Relaxed structures: C2/c Pd5B2(201) on R-3m Ba3As2O8(01-12)

2 cells of Pd5B2(201) on 2 of Ba3As2O8(01-12), with [1-1-2] along [20-2-1]; the film is strained by +4.7% and −3.2% in the plane and −0.2% along its normal. The learned potential PET-MAD placed the film on the substrate, for up to three pairs of terminations. DFT then relaxed up to 6 Å on each side of the interface, with the rest of the substrate held and the rest of the film rigid, and the same atoms of each slab alone.

The interface (16 As, 24 B, 24 Ba, 64 O and 60 Pd atoms), relaxed in r2SCAN+rVV10:
188
Lattice="5.7519 7.8091 0 -5.7519 7.8091 0 0 0 43.2" pbc="T T F"
O -0.003 6.041 6.634
O -0.003 13.851 6.634
Ba -2.878 5.348 7.152
Ba 2.874 5.348 7.152
O -0.009 1.013 7.415
O -0.009 8.822 7.415
As -0.004 7.21 7.852
As -0.004 15.02 7.852
O -1.448 3.78 8.717
O 1.447 3.78 8.716
O -1.448 11.589 8.717
O 1.447 11.589 8.716
O -4.345 6.942 8.829
O -1.409 6.939 8.833
O 1.406 6.942 8.829
O 4.342 6.939 8.833
Ba -2.874 9.29 8.874
Ba 2.878 9.29 8.874
As 0 3.589 9.585
As 0 11.398 9.585
O 0.002 2.083 10.36
O 0.002 9.892 10.36
Ba -2.875 5.319 10.699
Ba 2.877 5.319 10.699
O -0.002 4.791 10.803
O -0.002 12.6 10.803
O -2.876 8.066 11.249
O 2.876 8.066 11.249
Ba 0.001 7.519 11.381
Ba 0.001 15.328 11.381
O -2.875 10.781 11.739
O 2.877 10.781 11.739
As -2.876 9.261 12.461
As 2.876 9.261 12.461
O -4.264 5.877 13.165
O -1.488 5.877 13.165
O 1.488 5.877 13.165
O 4.264 5.877 13.165
Ba 0 3.573 13.299
Ba 0 11.382 13.299
O -4.264 9.078 13.433
O -1.488 9.078 13.433
O 1.488 9.078 13.433
O 4.264 9.078 13.433
As -2.876 5.693 14.137
As 2.876 5.693 14.137
O -2.876 4.159 14.858
O 2.876 4.159 14.858
Ba 0 7.438 15.152
Ba 0 15.247 15.152
O -2.876 6.899 15.342
O 2.876 6.899 15.342
O 0 2.364 15.765
O 0 10.173 15.765
Ba -2.876 9.634 15.955
Ba 2.876 9.634 15.955
O 0 5.104 16.249
O 0 12.913 16.249
As 0 3.571 16.969
As 0 11.38 16.969
O -4.364 7.995 17.674
O -1.388 7.995 17.674
O 1.388 7.995 17.674
O 4.364 7.995 17.674
Ba -2.876 5.691 17.808
Ba 2.876 5.691 17.808
O -1.388 3.387 17.941
O 1.388 3.387 17.941
O -1.388 11.196 17.941
O 1.388 11.196 17.941
As 0 0.002 18.646
As 0 7.811 18.646
O -0.011 6.281 19.346
O 0.008 14.08 19.319
Ba -2.876 9.542 19.685
Ba 2.88 9.53 19.706
O 0.01 1.166 19.884
O -0.018 8.998 19.861
O 2.896 4.443 20.278
O -2.846 4.513 20.263
Ba -0.008 3.943 20.424
Ba 0.007 11.77 20.385
O 2.791 7.17 20.751
O -2.864 7.247 20.857
As 2.857 5.65 21.489
As -2.862 5.684 21.503
O 1.45 10.132 22.112
O 1.446 2.386 22.272
Ba 0.069 7.718 22.279
O 4.173 9.854 22.312
O -1.445 13.301 22.344
O 1.447 13.28 22.348
O 1.429 5.41 22.359
O -1.435 5.453 22.377
Ba -5.699 7.745 22.396
O -1.549 9.979 22.423
As 2.72 9.752 23.198
As -2.995 9.819 23.267
O 2.322 8.232 23.815
Ba 0.036 11.753 23.897
O -3.295 8.364 24.011
Ba -0.104 3.97 24.056
O 2.801 10.953 24.396
O -2.949 11.13 24.498
B -2.799 11.037 25.916
Pd 4.112 9.863 26.016
Pd -4.492 6.181 26.067
Pd 1.574 7.845 26.101
Pd 4.317 7.03 26.301
Pd -3.664 8.948 26.321
Pd 1.499 10.909 26.516
B -0.137 0.862 26.576
B -0.416 7.212 26.621
Pd -1.058 12.124 26.624
Pd -0.741 5.102 26.708
Pd -0.85 9.225 26.747
B -3.106 4.98 26.934
Pd 2.052 4.985 26.947
Pd -2.349 6.891 27.732
B 2.658 7.031 27.736
Pd 0.437 2.682 27.797
B -0.078 10.902 28.024
Pd -5.197 7.692 28.278
Pd -2.549 10.681 28.309
Pd -2.32 3.693 28.351
Pd 0.564 6.873 28.408
B -3.294 8.652 28.428
Pd 3.778 8.705 28.434
Pd 0.984 12.724 28.485
B -0.331 4.364 28.728
Pd 4.016 5.792 28.906
Pd 1.171 9.543 28.947
Pd 1.482 4.661 29.776
Pd -1.424 8.599 29.751
B 2.977 9.696 30.128
B 0.086 13.649 30.146
Pd -1.148 5.605 30.208
Pd -4.045 9.461 30.25
Pd -0.614 11.388 30.223
Pd -0.815 2.772 30.364
Pd -3.666 6.686 30.361
Pd 2.347 7.478 30.357
B 0.078 7.35 30.546
B -2.771 11.184 30.501
Pd 5.116 7.68 30.82
Pd 2.207 11.548 30.845
Pd 3.523 5.236 31.715
Pd 0.647 9.14 31.715
B 0.015 1.648 31.921
B -2.861 5.553 31.921
Pd 0.824 6.263 32.21
Pd 3.411 9.287 32.216
Pd -2.051 10.168 32.21
Pd 0.534 13.191 32.216
Pd 1.193 3.468 32.268
Pd -1.683 7.373 32.268
B 2.85 7.109 32.383
B -0.025 11.014 32.383
Pd -1.418 4.313 32.748
Pd -4.294 8.218 32.748
Pd 4.638 7.15 33.648
Pd 1.762 11.054 33.648
Pd -0.399 2.162 34.036
Pd -3.275 6.066 34.036
B 0.384 4.296 34.056
Pd 2.011 7.951 34.128
B -2.492 8.2 34.056
Pd -0.865 11.856 34.128
Pd 2.342 5.138 34.245
Pd -0.534 9.042 34.245
B 3.031 9.718 34.678
B 0.155 13.623 34.678
Pd -0.493 6.014 34.825
Pd -3.369 9.919 34.825
Pd -1.934 3.713 35.684
Pd -4.81 7.617 35.684
B 0.259 7.942 35.804
B -2.617 11.846 35.804
B 0.371 1.755 35.92
B -2.505 5.66 35.92
Pd 0.838 3.808 36.13
Pd -2.038 7.713 36.13
Pd 4.15 8.687 36.103
Pd 1.274 12.591 36.103
Pd 1.45 9.68 36.162
Pd -1.426 13.585 36.162
Pd 1.642 6.703 36.514
Pd -1.234 10.608 36.514

The strained slab of C2/c Pd5B2(201) alone (24 B and 60 Pd atoms), relaxed in r2SCAN+rVV10:
84
Lattice="5.7519 7.8091 0 -5.7519 7.8091 0 0 0 24" pbc="T T F"
Pd -1.626 2.212 6.771
Pd 1.253 13.915 6.772
Pd 4.316 7.058 7.144
Pd 1.44 10.957 7.148
Pd -0.776 5.11 7.16
Pd 1.66 8.047 7.156
Pd -3.652 9.018 7.159
Pd -1.209 11.956 7.16
B -0.319 7.165 7.311
B -3.181 11.068 7.306
B -0.212 0.966 7.421
B -3.08 4.861 7.413
Pd 1.986 5.183 7.643
Pd -0.891 9.094 7.641
Pd 0.502 2.854 8.492
Pd -2.372 6.762 8.486
B 2.705 7.07 8.682
B -0.172 10.976 8.691
Pd -2.3 3.802 9.008
Pd -5.175 7.704 9.005
Pd 0.434 6.806 9.198
B -3.214 8.517 9.25
Pd 3.81 8.807 9.18
Pd -2.444 10.711 9.199
Pd 0.936 12.712 9.183
B -0.337 4.612 9.25
Pd 4.034 5.72 9.636
Pd 1.158 9.622 9.637
Pd 1.459 4.667 10.511
Pd -1.417 8.571 10.51
B 2.961 9.704 10.876
B 0.085 13.61 10.876
Pd -1.177 5.55 10.98
Pd 2.328 7.486 11.038
Pd -4.054 9.454 10.98
Pd -0.549 11.391 11.037
Pd -0.805 2.768 11.089
Pd -3.68 6.673 11.089
B 0.047 7.32 11.338
B -2.83 11.225 11.34
Pd 5.116 7.658 11.544
Pd 2.239 11.562 11.545
Pd 3.534 5.222 12.452
Pd 0.658 9.127 12.452
B 0.026 1.635 12.659
B -2.849 5.539 12.659
Pd 0.836 6.249 12.947
Pd -2.04 10.154 12.947
Pd 1.205 3.454 13.005
Pd -1.671 7.359 13.005
Pd 3.422 9.273 12.954
Pd 0.546 13.178 12.954
B 2.862 7.096 13.121
B -0.014 11 13.121
Pd -1.406 4.3 13.486
Pd -4.282 8.204 13.486
Pd 4.65 7.136 14.385
Pd 1.774 11.04 14.385
Pd -0.387 2.148 14.773
B 0.396 4.282 14.793
Pd -3.264 6.053 14.773
B -2.48 8.187 14.793
Pd 2.022 7.937 14.866
Pd -0.853 11.842 14.866
Pd 2.353 5.124 14.982
Pd -0.523 9.028 14.982
B 3.043 9.704 15.416
B 0.167 13.609 15.416
Pd -0.481 6 15.562
Pd -3.357 9.905 15.562
Pd -1.922 3.699 16.421
Pd -4.798 7.603 16.421
B 0.27 7.928 16.541
B -2.606 11.833 16.541
B 0.382 1.741 16.658
B -2.494 5.646 16.658
Pd 4.162 8.673 16.841
Pd 1.286 12.578 16.841
Pd 0.85 3.795 16.868
Pd -2.026 7.699 16.868
Pd 1.462 9.667 16.9
Pd -1.414 13.571 16.9
Pd 1.653 6.689 17.251
Pd -1.223 10.594 17.251

The interface (16 As, 24 B, 24 Ba, 64 O and 60 Pd atoms), relaxed in r2SCAN+rVV10:
188
Lattice="5.7519 7.8091 0 -5.7519 7.8091 0 0 0 44.8" pbc="T T F"
O -0.003 6.041 7.122
O -0.003 13.851 7.122
Ba -2.878 5.348 7.64
Ba 2.874 5.348 7.64
O -0.009 1.013 7.903
O -0.009 8.822 7.903
As -0.004 7.21 8.34
As -0.004 15.02 8.34
O -1.448 3.78 9.205
O 1.447 3.78 9.204
O -1.448 11.589 9.205
O 1.447 11.589 9.204
O -4.345 6.942 9.317
O -1.409 6.939 9.321
O 1.406 6.942 9.317
O 4.342 6.939 9.321
Ba -2.874 9.29 9.362
Ba 2.878 9.29 9.362
As 0 3.589 10.073
As 0 11.398 10.073
O 0.002 2.083 10.848
O 0.002 9.892 10.848
Ba -2.875 5.319 11.187
Ba 2.877 5.319 11.187
O -0.002 4.791 11.291
O -0.002 12.6 11.291
O -2.876 8.066 11.737
O 2.876 8.066 11.737
Ba 0.001 7.519 11.869
Ba 0.001 15.328 11.869
O -2.875 10.781 12.227
O 2.877 10.781 12.227
As -2.876 9.261 12.949
As 2.876 9.261 12.949
O -4.264 5.877 13.654
O -1.488 5.877 13.654
O 1.488 5.877 13.654
O 4.264 5.877 13.654
Ba 0 3.573 13.787
Ba 0 11.382 13.787
O -4.264 9.078 13.921
O -1.488 9.078 13.921
O 1.488 9.078 13.921
O 4.264 9.078 13.921
As -2.876 5.693 14.626
As 2.876 5.693 14.626
O -2.876 4.159 15.346
O 2.876 4.159 15.346
Ba 0 7.438 15.64
Ba 0 15.247 15.64
O -2.876 6.899 15.83
O 2.876 6.899 15.83
O 0 2.364 16.253
O 0 10.173 16.253
Ba -2.876 9.634 16.443
Ba 2.876 9.634 16.443
O 0 5.104 16.737
O 0 12.913 16.737
As 0 3.571 17.457
As 0 11.38 17.457
O -4.364 7.995 18.162
O -1.388 7.995 18.162
O 1.388 7.995 18.162
O 4.364 7.995 18.162
Ba -2.876 5.691 18.296
Ba 2.876 5.691 18.296
O -1.388 3.387 18.429
O 1.388 3.387 18.429
O -1.388 11.196 18.429
O 1.388 11.196 18.429
As 0 0.002 19.134
As 0 7.811 19.134
O -0.015 6.282 19.829
O 0.008 14.085 19.823
Ba -2.89 9.53 20.146
Ba 2.894 9.541 20.18
O 0.011 1.186 20.348
O 0.007 8.985 20.366
O -2.928 4.406 20.77
O 2.862 4.529 20.765
Ba 0.013 3.953 20.886
Ba -0.038 11.764 20.911
O -2.931 7.119 21.257
O 2.994 7.251 21.261
As -2.916 5.591 21.996
As 2.914 5.728 21.984
O 1.488 2.33 22.614
O -1.475 10.137 22.613
O -1.511 2.337 22.686
O -1.467 5.414 22.849
O 1.459 5.611 22.839
Ba -5.639 7.725 22.786
Ba -0.225 7.746 22.799
O 1.431 13.156 22.908
O -1.41 13.268 22.852
O 1.522 9.811 23.241
As -2.873 9.871 23.57
As 3.096 9.613 23.808
O -2.86 8.297 24.095
Ba 0.149 4.035 24.399
O 3.584 8.15 24.415
Ba -0.155 11.719 24.628
O -2.853 11.127 24.727
O 3.214 10.902 25.096
B 3.465 10.729 26.46
Pd 2.386 6.117 26.709
Pd 5.164 7.017 26.749
Pd -2.85 5.06 26.85
Pd -3.394 10.871 26.837
Pd -0.333 1.998 26.913
Pd 0.065 8.916 26.904
B 0.398 6.864 26.962
B 0.547 13.159 27.246
B -2.253 9.146 27.266
Pd -0.091 4.92 27.387
Pd 2.799 8.968 27.435
Pd -1.621 7.275 28.059
Pd 1.181 11.301 28.102
B 3.516 6.989 28.234
B 0.762 3.057 28.33
Pd -1.16 13.005 28.625
Pd -4.358 6.382 28.721
Pd -3.921 9.069 28.727
Pd -1.441 10.258 28.737
Pd -1.772 3.309 28.753
B -2.395 5.476 28.883
Pd 1.262 7.202 28.858
B 0.553 9.474 28.961
Pd 2.014 4.426 29.284
Pd 4.865 8.272 29.283
Pd -0.608 5.415 30.148
Pd 2.302 9.357 30.188
B -4.803 8.205 30.495
B -1.904 12.14 30.472
Pd 0.27 2.618 30.574
Pd -3.213 4.604 30.649
Pd -0.314 8.489 30.643
Pd 3.203 6.505 30.657
Pd -2.801 7.389 30.712
Pd 0.061 11.305 30.703
B -1.947 2.841 30.883
B 0.862 6.674 30.961
Pd -2.684 10.302 31.208
Pd 0.199 14.195 31.211
Pd 1.518 4.889 32.077
Pd 4.394 8.794 32.077
B -2.041 8.471 32.337
B 0.835 12.376 32.337
Pd -1.192 3.867 32.551
Pd -0.841 6.675 32.635
Pd 1.684 7.772 32.551
Pd -4.341 8.638 32.589
Pd 2.035 10.58 32.635
Pd -1.465 12.543 32.589
B 0.815 3.015 32.758
B 3.691 6.92 32.758
Pd -3.465 5.846 33.115
Pd -0.589 9.751 33.115
Pd -3.161 10.782 33.999
Pd -0.285 14.686 33.999
B -1.658 5.749 34.355
B 1.218 9.654 34.355
Pd -0.024 2.153 34.501
Pd 2.852 6.058 34.501
Pd -2.419 7.976 34.484
Pd 0.457 11.881 34.484
Pd 0.329 4.937 34.583
Pd 3.205 8.842 34.583
Pd -2.487 3.95 35.006
Pd 0.389 7.855 35.006
B -4.764 8.204 35.05
B -1.888 12.108 35.05
Pd -4.073 6.401 36.006
Pd -1.197 10.305 36.006
B 0.979 6.011 36.265
B 3.855 9.915 36.265
Pd -1.261 6.165 36.425
Pd 1.615 10.069 36.425
Pd 2.22 4.314 36.534
Pd 5.096 8.218 36.534
B -1.81 8.297 36.51
Pd -3.726 9.232 36.533
B 1.066 12.201 36.51
Pd -0.85 13.137 36.533
Pd -0.51 3.385 36.921
Pd 2.366 7.289 36.921
Pd -3.064 4.441 37.676
Pd -0.188 8.346 37.676

The strained slab of C2/c Pd5B2(201) alone (24 B and 60 Pd atoms), relaxed in r2SCAN+rVV10:
84
Lattice="5.7519 7.8091 0 -5.7519 7.8091 0 0 0 24" pbc="T T F"
Pd -0.434 2.168 6.531
Pd 2.441 6.074 6.531
Pd -2.821 5.002 6.632
Pd 0.054 8.907 6.633
Pd -3.38 10.949 6.646
Pd -0.507 14.853 6.646
B 0.468 6.888 6.731
B 3.345 10.792 6.73
B -2.333 9.139 7.024
B 0.541 13.043 7.024
Pd -0.07 4.967 7.1
Pd 2.806 8.872 7.1
Pd -1.629 7.3 7.848
Pd 1.246 11.206 7.848
B 0.713 3.06 8.025
B 3.587 6.964 8.027
Pd -4.045 9.009 8.361
Pd -1.17 12.913 8.362
Pd -4.36 6.28 8.515
Pd -1.484 10.185 8.516
Pd -1.619 3.304 8.636
Pd 1.257 7.209 8.636
B -2.371 5.514 8.694
B 0.506 9.42 8.695
Pd 1.972 4.407 9.071
Pd 4.849 8.312 9.07
Pd -0.58 5.451 9.919
Pd 2.296 9.356 9.919
B -4.793 8.226 10.245
B -1.917 12.131 10.246
Pd 0.348 2.582 10.407
Pd -3.177 4.594 10.435
Pd 3.224 6.487 10.407
Pd -0.301 8.499 10.435
Pd -2.805 7.418 10.452
Pd 0.071 11.323 10.452
B -1.984 2.78 10.748
B 0.891 6.685 10.748
Pd -2.659 10.304 10.993
Pd 0.218 14.209 10.993
Pd 1.539 4.888 11.852
Pd 4.415 8.792 11.852
B -2.02 8.469 12.112
B 0.856 12.374 12.112
Pd -1.171 3.866 12.327
Pd 1.705 7.771 12.327
Pd -0.819 6.674 12.411
Pd -4.32 8.636 12.364
Pd 2.057 10.579 12.411
Pd -1.444 12.541 12.364
B 0.836 3.014 12.533
B 3.712 6.918 12.533
Pd -3.444 5.845 12.89
Pd -0.568 9.749 12.89
Pd -3.14 10.78 13.775
Pd -0.264 14.685 13.775
B -1.637 5.748 14.13
B 1.239 9.652 14.13
Pd -0.003 2.151 14.276
Pd 2.873 6.056 14.276
Pd -2.397 7.975 14.259
Pd 0.479 11.879 14.259
Pd 0.351 4.936 14.358
Pd 3.227 8.84 14.358
Pd -2.466 3.949 14.781
Pd 0.41 7.853 14.781
B -4.743 8.202 14.825
B -1.867 12.107 14.825
Pd -4.051 6.399 15.781
Pd -1.175 10.304 15.781
B 1 6.009 16.04
B 3.876 9.914 16.04
Pd -1.24 6.163 16.2
Pd 1.636 10.068 16.2
Pd 2.242 4.312 16.309
Pd 5.118 8.217 16.309
B -1.789 8.295 16.285
Pd -3.705 9.231 16.308
B 1.087 12.2 16.285
Pd -0.829 13.136 16.308
Pd -0.489 3.383 16.697
Pd 2.387 7.288 16.697
Pd -3.043 4.44 17.451
Pd -0.167 8.344 17.451

The interface (16 As, 24 B, 24 Ba, 64 O and 60 Pd atoms), relaxed in r2SCAN+rVV10:
188
Lattice="5.7519 7.8091 0 -5.7519 7.8091 0 0 0 43.2" pbc="T T F"
O -0.003 6.041 6.712
O -0.003 13.851 6.712
Ba -2.878 5.348 7.23
Ba 2.874 5.348 7.23
O -0.009 1.013 7.493
O -0.009 8.822 7.493
As -0.004 7.21 7.929
As -0.004 15.02 7.929
O -1.448 3.78 8.794
O 1.447 3.78 8.793
O -1.448 11.589 8.794
O 1.447 11.589 8.793
O -4.345 6.942 8.906
O -1.409 6.939 8.911
O 1.406 6.942 8.906
O 4.342 6.939 8.911
Ba -2.874 9.29 8.951
Ba 2.878 9.29 8.951
As 0 3.589 9.663
As 0 11.398 9.663
O 0.002 2.083 10.437
O 0.002 9.892 10.437
Ba -2.875 5.319 10.777
Ba 2.877 5.319 10.777
O -0.002 4.791 10.881
O -0.002 12.6 10.881
O -2.876 8.066 11.326
O 2.876 8.066 11.326
Ba 0.001 7.519 11.459
Ba 0.001 15.328 11.459
O -2.875 10.781 11.817
O 2.877 10.781 11.817
As -2.876 9.261 12.538
As 2.876 9.261 12.538
O -4.264 5.877 13.243
O -1.488 5.877 13.243
O 1.488 5.877 13.243
O 4.264 5.877 13.243
Ba 0 3.573 13.377
Ba 0 11.382 13.377
O -4.264 9.078 13.51
O -1.488 9.078 13.51
O 1.488 9.078 13.51
O 4.264 9.078 13.51
As -2.876 5.693 14.215
As 2.876 5.693 14.215
O -2.876 4.159 14.935
O 2.876 4.159 14.935
Ba 0 7.438 15.23
Ba 0 15.247 15.23
O -2.876 6.899 15.419
O 2.876 6.899 15.419
O 0 2.364 15.842
O 0 10.173 15.842
Ba -2.876 9.634 16.032
Ba 2.876 9.634 16.032
O 0 5.104 16.326
O 0 12.913 16.326
As 0 3.571 17.047
As 0 11.38 17.047
O -4.364 7.995 17.752
O -1.388 7.995 17.752
O 1.388 7.995 17.752
O 4.364 7.995 17.752
Ba -2.876 5.691 17.885
Ba 2.876 5.691 17.885
O -1.388 3.387 18.019
O 1.388 3.387 18.019
O -1.388 11.196 18.019
O 1.388 11.196 18.019
As 0 0.002 18.723
As 0 7.811 18.723
O -0.007 14.086 19.413
O 0.032 6.299 19.459
Ba -2.886 9.547 19.753
Ba 2.883 9.545 19.754
O -0.004 1.181 19.942
O -0.007 9.012 19.927
O -2.813 4.445 20.398
O 2.905 4.51 20.361
Ba 0.011 3.939 20.516
Ba -0.017 11.761 20.481
O -2.803 7.155 20.707
O 2.881 7.233 20.939
As -2.88 5.697 21.553
As 2.886 5.677 21.606
O 1.502 2.3 22.21
O -1.468 2.355 22.274
Ba 0.014 7.742 22.291
O 1.505 10.01 22.279
Ba 5.722 7.792 22.389
O -1.475 10.051 22.424
O 1.396 13.33 22.358
O 1.438 5.465 22.459
O -1.441 13.271 22.489
O -1.537 5.563 22.592
As -2.942 9.746 23.244
As 2.907 9.948 23.243
O -3.07 8.096 23.561
O 3.059 8.433 23.999
Ba 0.087 11.752 24.02
Ba 0.064 4 24.168
O 2.771 11.204 24.368
O -3.075 10.778 24.584
Pd -2.331 6.483 24.933
Pd 4.622 8.966 25.582
Pd 2.119 7.84 26.262
B -2.147 5.301 26.521
Pd -3.311 9.883 26.646
Pd 2.943 11.087 26.633
Pd -1.04 12.057 26.587
B 0.498 1.222 26.744
Pd -0.651 8.972 26.714
Pd 2.161 5.012 26.805
Pd -0.285 6.218 26.802
Pd -0.002 14.696 26.882
B 3.55 6.627 26.959
B 0.393 10.715 27.17
Pd -0.087 3.196 27.328
Pd -3.02 7.09 27.374
Pd 1.196 12.445 28.223
Pd 4.054 8.635 28.261
B -2.403 8.99 28.314
B 0.566 5.053 28.377
Pd 1.417 9.604 28.528
Pd -1.749 4.87 28.687
B 3.329 10.573 28.687
Pd 4.134 5.74 28.756
Pd 1.658 6.851 28.797
Pd -4.599 8.767 28.758
Pd -1.16 10.625 28.856
B 0.406 14.251 28.967
Pd 1.937 3.698 29.273
Pd -0.976 7.672 29.261
Pd -0.686 2.74 30.125
Pd -3.55 6.612 30.124
B 0.81 7.671 30.536
Pd 0.147 5.489 30.615
Pd 5.336 7.492 30.617
Pd 2.462 11.363 30.565
B -2.071 11.586 30.55
Pd 2.774 8.561 30.744
Pd -2.705 9.376 30.679
Pd -0.092 12.461 30.744
B 0.786 1.462 30.932
B -2.076 5.312 30.907
Pd 2.953 5.65 31.214
Pd 0.128 9.569 31.169
Pd 1.406 3.268 32.026
Pd -1.47 7.173 32.026
B 3.649 7.442 32.268
B 0.773 11.347 32.268
Pd -0.949 1.488 32.573
Pd -1.311 4.325 32.614
Pd -3.825 5.393 32.573
Pd 1.254 7.23 32.625
Pd -4.187 8.23 32.614
Pd -1.622 11.135 32.625
B 0.694 5.093 32.813
B -2.182 8.998 32.813
Pd 2.22 10.126 33.121
Pd -0.656 14.031 33.121
Pd 2.556 5.154 33.982
Pd -0.32 9.058 33.982
Pd 3.276 7.976 34.362
B 4.035 10.128 34.352
Pd 0.401 11.881 34.362
B 1.159 14.033 34.352
Pd 0.268 3.1 34.499
Pd -2.608 7.004 34.499
Pd -0.032 5.822 34.74
Pd -2.908 9.727 34.74
B 0.865 7.719 35.098
B -2.011 11.623 35.098
Pd -2.484 4.053 35.249
Pd -5.36 7.958 35.249
B 1.086 2.022 35.99
B -1.79 5.926 35.99
Pd 1.737 9.56 35.979
Pd -1.138 13.465 35.979
B 4.087 7.602 36.252
B 1.211 11.506 36.252
Pd -1.248 1.818 36.417
Pd 2.097 3.85 36.436
Pd -4.123 5.722 36.417
Pd -0.779 7.754 36.436
Pd 2.114 6.795 36.482
Pd -0.762 10.7 36.482

The strained slab of C2/c Pd5B2(201) alone (24 B and 60 Pd atoms), relaxed in r2SCAN+rVV10:
84
Lattice="5.7519 7.8091 0 -5.7519 7.8091 0 0 0 24" pbc="T T F"
Pd 4.667 9.057 6.592
Pd 1.791 12.961 6.592
Pd 2.11 7.987 7.337
Pd -0.766 11.892 7.337
B 0.598 1.251 7.68
Pd 2.278 5.049 7.71
B -2.278 5.156 7.68
Pd -0.361 6.08 7.716
Pd -0.598 8.954 7.71
Pd -3.237 9.985 7.716
Pd 2.906 10.811 7.794
Pd 0.03 14.716 7.794
B 3.551 6.72 7.929
B 0.675 10.625 7.929
Pd -0.048 3.228 8.222
Pd -2.924 7.132 8.222
Pd 4.09 8.55 9.24
Pd 1.215 12.454 9.24
B 0.597 5.045 9.258
B -2.278 8.949 9.258
Pd 1.332 9.563 9.613
Pd -1.544 13.468 9.613
Pd -1.705 4.815 9.697
Pd -4.581 8.72 9.697
Pd 1.7 6.775 9.778
Pd -1.176 10.68 9.778
B 3.304 10.383 9.881
B 0.428 14.287 9.881
Pd 1.942 3.709 10.212
Pd -0.935 7.613 10.212
Pd -0.646 2.695 11.073
Pd -3.522 6.6 11.073
B 0.825 7.643 11.499
B -2.051 11.548 11.499
Pd 0.188 5.456 11.613
Pd 5.354 7.447 11.57
Pd -2.688 9.36 11.613
Pd 2.478 11.352 11.57
Pd 2.798 8.539 11.712
Pd -0.078 12.444 11.712
B 0.821 1.408 11.882
B -2.055 5.313 11.882
Pd 3.001 5.634 12.149
Pd 0.125 9.539 12.149
Pd 1.43 3.248 12.99
Pd -1.446 7.153 12.99
B 3.673 7.423 13.231
B 0.797 11.327 13.231
Pd -0.925 1.468 13.537
Pd -3.801 5.373 13.537
Pd -1.287 4.306 13.577
Pd 1.278 7.21 13.589
Pd -4.163 8.21 13.577
Pd -1.598 11.115 13.589
B 0.718 5.073 13.777
B -2.158 8.978 13.777
Pd 2.244 10.106 14.084
Pd -0.633 14.011 14.084
Pd 2.58 5.134 14.945
Pd -0.296 9.039 14.945
B -1.693 2.299 15.316
B -4.569 6.204 15.316
Pd 3.3 7.956 15.325
Pd 0.424 11.861 15.325
Pd 0.292 3.08 15.463
Pd -2.584 6.984 15.463
Pd -0.008 5.803 15.703
Pd -2.884 9.707 15.703
B 0.888 7.699 16.062
B -1.987 11.604 16.062
Pd -2.46 4.034 16.212
Pd -5.336 7.938 16.212
Pd 1.761 9.54 16.942
Pd -1.115 13.445 16.942
B 1.109 2.002 16.953
B -1.766 5.906 16.953
B 4.11 7.582 17.215
B 1.234 11.487 17.215
Pd -1.224 1.798 17.38
Pd 2.121 3.83 17.4
Pd -4.1 5.703 17.38
Pd 2.138 6.775 17.446
Pd -0.755 7.734 17.4
Pd -0.738 10.68 17.446
